Relaxed crystal structures

AlTe (P21/c), relaxed in r2SCAN+rVV10:
{"group": "P2_1/c", "cell": {"a": 6.552, "b": 5.197, "c": 7.799, "beta": 95.13}, "sites": [["Al", "4e", -0.0543, 0.1992, 0.0735], ["Te", "4e", 0.2618, 0.5152, 0.1713]]}

AlTe (C2/m), relaxed in r2SCAN+rVV10:
{"group": "C2/m", "cell": {"a": 10.291, "b": 4.072, "c": 6.616, "beta": 102.87}, "sites": [["Al", "4i", 0.1136, 0, -0.0465], ["Te", "4i", 0.3283, 0, 0.2757]]}

Al2Te3 (P-3m1), relaxed in r2SCAN+rVV10:
{"group": "P-3m1", "cell": {"a": 12.514, "c": 7.308}, "sites": [["Al", "6i", 0.1159, -0.1159, -0.1416], ["Al", "6i", 0.4451, -0.4451, -0.1297], ["Te", "6i", 0.1226, -0.1226, 0.225], ["Te", "6i", 0.2246, -0.2246, -0.3015], ["Te", "6i", 0.4405, -0.4405, 0.2223]]}

Al2Te3 (P61), relaxed in r2SCAN+rVV10:
{"group": "P6_1", "cell": {"a": 7.318, "c": 20.697}, "sites": [["Al", "6a", 0.332, 0.0018, 0.1277], ["Al", "6a", 0.0232, 0.3683, 0.125], ["Te", "6a", 0.3644, -0.0005, -0.001], ["Te", "6a", 0.008, 0.322, -0.0029], ["Te", "6a", 0.6799, 0.6721, 0.0071]]}

AlTe (P2/m), relaxed in r2SCAN+rVV10:
{"group": "P2/m", "cell": {"a": 8.546, "b": 4.074, "c": 7.826, "beta": 108.08}, "sites": [["Al", "2m", 0.0593, 0, 0.1653], ["Al", "2n", 0.3441, 0.5, -0.0389], ["Te", "2n", 0.2678, 0.5, 0.2758], ["Te", "2m", 0.2122, 0, -0.2647]]}

GaAlTe2 (I4/mcm), relaxed in r2SCAN+rVV10:
{"group": "I4/mcm", "cell": {"a": 8.215, "c": 6.691}, "sites": [["Ga", "4a", 0, 0, 0.25], ["Al", "4b", 0, 0.5, 0.25], ["Te", "8h", 0.1755, 0.6755, 0]]}
